Relaxed structures: TiNBr on TeO2

In the stack, the two sheets are strained by up to about 3% to share a cell.

The stack (Br18N18O32Te16Ti18), relaxed in r2SCAN+rVV10:
102
Lattice="10.2263 0 0 0 11.4564 0 0 0 26.5538" pbc="T T F"
O 0.989 2.448 7.023
O 6.101 2.448 7.021
O 1.569 5.312 7.023
O 6.682 5.312 7.023
O 0.989 8.176 7.022
O 6.101 8.176 7.021
O 1.57 11.041 7.02
O 6.683 11.04 7.023
Te 0.115 0.714 7.558
Te 5.23 0.715 7.561
Te 2.442 3.578 7.562
Te 7.557 3.577 7.557
Te 0.114 6.44 7.559
Te 5.229 6.442 7.56
Te 2.44 9.308 7.556
Te 7.555 9.306 7.557
O 3.288 1.917 8.642
O 8.397 1.917 8.632
O 4.381 4.783 8.643
O 9.496 4.782 8.637
O 3.292 7.645 8.638
O 8.402 7.643 8.638
O 4.382 10.509 8.639
O 9.5 10.506 8.633
O 0.734 0.949 9.339
O 5.849 0.952 9.341
O 1.823 3.816 9.343
O 6.938 3.814 9.338
O 0.732 6.678 9.339
O 5.847 6.681 9.341
O 1.824 9.546 9.338
O 6.939 9.542 9.338
Te 2.671 2.152 10.424
Te 7.782 2.154 10.414
Te 5 5.019 10.424
Te 10.115 5.018 10.419
Te 2.669 7.879 10.416
Te 7.783 7.881 10.418
Te 5.001 10.741 10.42
Te 10.116 10.745 10.414
O 8.648 0.414 10.923
O 9.253 3.272 10.932
O 9.244 9.011 10.948
O 3.548 0.417 10.956
O 4.126 3.281 10.958
O 3.546 6.146 10.968
O 8.654 6.142 10.954
O 4.121 9.011 10.963
Br 2.007 0.167 14.049
Br 2.012 3.992 14.042
Br 5.428 7.806 14.046
Br 5.428 0.179 14.052
Br 8.833 0.168 14.076
Br 5.431 3.983 14.058
Br 8.826 3.996 14.07
Br 2.009 7.807 14.056
Br 8.83 7.805 14.069
Ti 0.308 0.168 16.033
Ti 3.715 0.168 16.026
Ti 7.133 0.168 16.035
Ti 0.306 3.986 16.029
Ti 3.718 3.987 16.026
Ti 7.131 3.989 16.034
Ti 0.305 7.806 16.034
Ti 3.723 7.805 16.027
Ti 7.127 7.805 16.029
N 0.308 2.078 16.511
N 3.717 2.078 16.506
N 7.128 2.078 16.512
N 0.309 5.896 16.51
N 3.718 5.897 16.506
N 7.127 5.897 16.514
N 0.308 9.715 16.512
N 3.718 9.715 16.506
N 7.127 9.715 16.511
N 2.016 0.169 17.116
N 5.42 0.168 17.114
N 8.831 0.168 17.126
N 2.015 3.987 17.111
N 5.419 3.988 17.116
N 8.833 3.988 17.123
N 2.015 7.806 17.114
N 5.42 7.806 17.114
N 8.831 7.806 17.121
Ti 2.015 2.079 17.595
Ti 5.422 2.077 17.594
Ti 8.832 2.078 17.6
Ti 2.015 5.897 17.593
Ti 5.422 5.896 17.596
Ti 8.832 5.897 17.6
Ti 2.015 9.714 17.595
Ti 5.422 9.717 17.595
Ti 8.831 9.714 17.6
Br 0.31 2.081 19.57
Br 3.718 2.081 19.567
Br 7.126 2.081 19.57
Br 0.31 5.9 19.569
Br 3.718 5.9 19.568
Br 7.126 5.9 19.571
Br 0.31 9.718 19.57
Br 3.718 9.718 19.568
Br 7.126 9.718 19.57
